Relaxed surfaces of CsMg4P3 (R-3m)

Miller indices refer to the conventional cell with roughly a = 4.3 Å, c = 36.6 Å. A slab's termination, or an adsorbate's site, needn't be the most stable one. Unless it was free, the lattice is the bulk crystal's, which may come from another functional.

A (0001) slab (2 Cs, 8 Mg and 6 P atoms), relaxed in r2SCAN+rVV10:
16
Lattice="4.2843 0 0 0 7.4207 0 0 0 28.8237" pbc="T T F"
Cs 0 0.098 8.531
P 2.142 6.206 10.843
P 0 2.441 10.91
Mg 0 4.895 11.202
Mg 2.142 1.275 11.432
Mg 2.142 6.152 13.318
Mg 0 2.501 13.371
P 2.142 1.237 14.412
P 0 4.947 14.412
Mg 2.142 3.742 15.506
Mg 0 7.393 15.453
Mg 2.142 1.198 17.392
Mg 0 4.999 17.621
P 0 0.032 17.914
P 2.142 3.688 17.98
Cs 0 2.375 20.293

A (10-14) slab (3 Cs, 12 Mg and 9 P atoms), relaxed in r2SCAN+rVV10:
24
Lattice="4.2843 0 0 0 13.391 0 0 0 25.5394" pbc="T T F"
Mg 0 6.495 8.538
Cs 0 10.721 8.795
Mg 2.142 2.493 8.967
P 2.142 7.56 8.974
P 2.142 0.161 9.525
P 0 3.986 9.452
Mg 2.142 5.336 10.22
Mg 0 0.903 10.631
Mg 2.142 8.262 11.445
Mg 0 3.82 12.113
P 0 9.098 12.412
P 2.142 5.325 12.77
Cs 2.142 12.02 12.77
P 0 1.551 13.128
Mg 0 6.829 13.427
Mg 2.142 2.388 14.095
Mg 0 9.746 14.908
Mg 2.142 5.313 15.319
P 2.142 10.489 16.015
P 0 6.664 16.087
P 2.142 3.09 16.566
Mg 2.142 8.157 16.572
Cs 0 13.319 16.745
Mg 0 4.154 17.002

A (0001) slab (4 Cs, 16 Mg and 12 P atoms), relaxed in r2SCAN+rVV10 with the first 18 atoms held:
32
Lattice="4.2843 0 0 0 7.4207 0 0 0 41.2674" pbc="T T F"
P 2.142 1.237 14.412
P 0 4.947 14.412
Mg 0 0 15.479
Mg 2.142 3.71 15.479
Mg 2.142 1.237 17.476
Mg 0 4.947 17.476
P 0 0 17.946
P 2.142 3.71 17.946
Cs 0 2.474 20.634
Cs 2.142 6.184 20.634
P 2.142 1.237 23.321
P 0 4.947 23.321
Mg 0 0 23.792
Mg 2.142 3.71 23.792
Mg 2.142 1.237 25.789
Mg 0 4.947 25.789
P 0 0 26.856
P 2.142 3.71 26.856
Cs 0 0.106 8.524
P 2.142 6.207 10.841
P 0 2.443 10.902
Mg 0 4.896 11.192
Mg 2.142 1.275 11.427
Mg 2.142 6.156 13.322
Mg 0 2.498 13.362
Mg 0 2.501 27.945
Mg 2.142 6.159 27.906
Mg 0 7.383 29.841
Mg 2.142 3.762 30.075
P 0 2.45 30.426
P 2.142 6.214 30.365
Cs 2.142 1.13 32.743
